Relaxed structures: Cmcm SrSn(111) on Cc Cu2SnS3(010)

1 cell of SrSn(111) on 1 of Cu2SnS3(010), with [1-10] along [100]; the film is strained by +1.7% and −4.3% in the plane and +0.5% along its normal. The learned potential PET-MAD placed the film on the substrate, for up to three pairs of terminations. DFT then relaxed up to 6 Å on each side of the interface, with the rest of the substrate held and the rest of the film rigid, and the same atoms of each slab alone.

The interface (16 Cu, 24 S, 16 Sn and 8 Sr atoms), relaxed in r2SCAN+rVV10:
64
Lattice="6.6126 0 0 2.2248 6.2501 0 0 0 48" pbc="T T F"
S 6.773 2.388 6.912
S 4.476 5.657 6.856
Sn 4.722 3.401 7.533
Cu 0.351 0.284 7.588
S 7.672 5.451 8.827
Cu 7.722 3.141 8.858
Cu 5.477 6.211 8.851
S 3.245 2.287 9.056
Sn 2.301 6.194 10.737
S 6.593 2.453 10.78
Cu 4.387 3.19 10.834
S 4.591 5.476 10.844
Cu 3.283 0.071 12.74
S 3.483 2.352 12.778
S 7.705 5.59 12.839
Sn 1.195 3.088 12.874
S 4.395 5.463 14.542
Cu 0.053 0.058 14.686
Cu 4.472 3.183 14.657
S 6.589 2.338 14.801
S 3.286 2.465 16.504
Sn 5.614 6.213 16.469
Cu 7.702 3.196 16.603
S 7.902 5.477 16.565
Cu 6.589 0.071 18.473
S 6.789 2.352 18.511
Sn 4.502 3.088 18.607
S 4.399 5.59 18.572
S 7.702 5.463 20.275
Cu 3.36 0.058 20.419
Cu 1.166 3.183 20.39
S 3.283 2.338 20.534
S 6.592 2.465 22.237
Sn 2.308 6.213 22.201
Cu 4.396 3.196 22.336
S 4.595 5.477 22.298
Cu 3.316 0.082 24.188
S 3.476 2.35 24.245
Sn 1.195 3.097 24.328
S 7.721 5.606 24.304
S 4.43 5.419 25.948
Cu 0.123 0.075 26.139
Cu 4.33 3.139 26.239
S 6.532 2.366 26.25
Cu 1.435 3.483 27.466
Sn 5.396 6.071 28.044
S 3.269 2.374 28.128
S 7.923 5.647 28.054
Sr 5.144 1.627 30.215
Sr 2.131 4.125 30.596
Sn 5.412 5.003 30.627
Sn 1.543 0.915 31.564
Sn 3.321 1.989 33.533
Sr 5.068 4.882 33.818
Sr 6.503 1.132 34.516
Sn 1.681 4.068 34.675
Sn 3.424 5.034 36.835
Sr 2.974 1.722 37.044
Sr 6.633 4.231 37.771
Sn 6.214 0.908 37.981
Sn 1.307 1.917 40.181
Sr 3.132 4.813 40.326
Sr 4.615 1.127 41.04
Sn 6.36 4.089 41.19

The strained slab of Cmcm SrSn(111) alone (8 Sn and 8 Sr atoms), relaxed in r2SCAN+rVV10:
16
Lattice="6.6126 0 0 2.2248 6.2501 0 0 0 24" pbc="T T F"
Sn 5.353 5.044 6.616
Sr 4.888 1.766 6.695
Sr 1.99 4.341 7.422
Sn 1.564 0.988 7.622
Sn 3.266 1.99 9.798
Sr 5.068 4.916 9.998
Sr 6.527 1.193 10.707
Sn 1.673 4.13 10.93
Sn 3.44 5.077 13.054
Sr 2.989 1.764 13.263
Sr 6.648 4.274 13.99
Sn 6.229 0.951 14.2
Sn 1.322 1.959 16.4
Sr 3.147 4.856 16.544
Sr 4.63 1.169 17.258
Sn 6.375 4.132 17.409

The interface (16 Cu, 24 S, 16 Sn and 8 Sr atoms), relaxed in r2SCAN+rVV10:
64
Lattice="6.6126 0 0 2.2248 6.2501 0 0 0 50.4" pbc="T T F"
S 7.853 5.85 7.249
Cu 5.997 5.852 8.234
Sn 6.596 0.063 9.329
S 6.681 2.545 9.481
S 4.474 5.455 9.648
Cu 4.704 3.302 10.137
S 7.761 5.602 11.545
Cu 5.567 6.237 11.502
S 3.438 2.267 11.589
Sn 1.182 3.097 11.608
S 4.395 5.463 13.289
Cu 0.053 0.058 13.433
Cu 4.472 3.183 13.404
S 6.589 2.338 13.548
Sn 5.614 6.213 15.216
S 3.286 2.465 15.251
Cu 7.702 3.196 15.35
S 7.902 5.477 15.312
Cu 6.589 0.071 17.22
S 6.789 2.352 17.258
S 4.399 5.59 17.319
Sn 4.502 3.088 17.354
S 7.702 5.463 19.022
Cu 1.166 3.183 19.137
Cu 3.36 0.058 19.166
S 3.283 2.338 19.28
Sn 2.308 6.213 20.948
S 6.592 2.465 20.983
S 4.595 5.477 21.045
Cu 4.396 3.196 21.083
Cu 3.283 0.071 22.953
S 3.483 2.352 22.991
Sn 1.195 3.088 23.087
S 7.705 5.59 23.052
S 4.395 5.463 24.755
Cu 0.053 0.058 24.899
Cu 4.472 3.183 24.869
S 6.553 2.318 24.996
Sn 3.412 0.006 26.691
S 3.237 2.543 26.672
Cu 7.657 3.118 26.809
S 7.922 5.377 26.766
Cu 0.297 0.221 28.226
S 6.655 2.357 28.699
Sn 4.377 3.202 28.768
S 4.49 5.666 28.949
S 3.037 2.454 30.624
Cu 7.474 2.933 30.675
Sr 4.23 0.081 31.834
Sn 6.042 3.156 32.704
Sr 2.8 3.726 33.232
Sn 0.902 0.817 33.366
Sn 7.992 5.962 35.504
Sr 6.246 3.037 35.918
Sr 2.584 0.543 36.432
Sn 3.035 3.884 36.71
Sn 1.298 2.889 38.839
Sr 8.361 6.202 39.048
Sr 4.702 3.692 39.775
Sn 2.896 0.765 39.985
Sn 3.416 6.007 42.185
Sr 1.591 3.11 42.33
Sr 4.495 0.546 43.044
Sn 4.975 3.834 43.194
